Relaxed structures: MgAl2S4 on ZrS2

In the stack, the two sheets are strained by up to about 3% to share a cell.

The stack (Al14Mg7S42Zr7), relaxed in r2SCAN+rVV10:
70
Lattice="9.7312 0 0 -4.8656 8.4275 0 0 0 29.2237" pbc="T T F"
S 4.17 0.803 7.001
S 0.695 2.005 7.001
S 6.95 3.207 7.001
S 3.479 4.414 7.001
S -0.002 5.618 7.001
S -3.475 6.821 7.002
S 2.779 8.026 7.001
Zr 0 -0.001 8.443
Zr 6.255 1.203 8.444
Zr 2.781 2.407 8.442
Zr -0.696 3.61 8.44
Zr 5.561 4.814 8.443
Zr 2.085 6.02 8.44
Zr -1.391 7.223 8.442
S 2.088 0.4 9.888
S 8.345 1.602 9.886
S 4.867 2.81 9.89
S 1.393 4.014 9.868
S -2.087 5.209 9.878
S 4.167 6.425 9.886
S 0.689 7.625 9.879
S 0.31 0.168 13.232
S 3.786 1.37 13.228
S 7.258 2.582 13.232
S 4.48 4.981 13.234
S -1.774 6.195 13.242
S 1.708 7.392 13.241
S 1.002 3.778 13.253
Al 5.87 0.974 14.185
Al -0.389 2.172 14.19
Al 3.095 3.376 14.189
Al 6.564 4.583 14.19
Al 0.31 5.791 14.193
Al 3.789 6.99 14.192
Al -2.47 8.199 14.188
S 5.873 0.975 16.339
S -0.386 2.179 16.343
S 3.092 3.375 16.342
S 6.563 4.591 16.344
S 0.313 5.792 16.346
S 3.783 6.988 16.345
S -2.473 8.195 16.342
Mg 0.301 0.169 17.719
Mg 3.79 1.362 17.719
Mg 7.255 2.596 17.717
Mg 1.014 3.786 17.719
Mg 4.471 4.979 17.735
Mg -1.769 6.198 17.734
Mg 1.698 7.41 17.733
S 7.955 0.577 19.112
S 1.701 1.773 19.11
S 5.176 2.974 19.112
S -1.077 4.183 19.11
S 2.392 5.391 19.111
S 5.87 6.59 19.111
S -0.386 7.796 19.114
Al 7.957 0.571 21.266
Al 1.701 1.774 21.264
Al 5.175 2.979 21.266
Al -1.079 4.184 21.264
Al 2.395 5.386 21.266
Al 5.872 6.59 21.265
Al -0.385 7.793 21.269
S 0.311 0.17 22.223
S 3.786 1.373 22.224
S 7.261 2.578 22.222
S 1.006 3.782 22.222
S 4.481 4.986 22.223
S -1.775 6.189 22.224
S 1.701 7.393 22.222
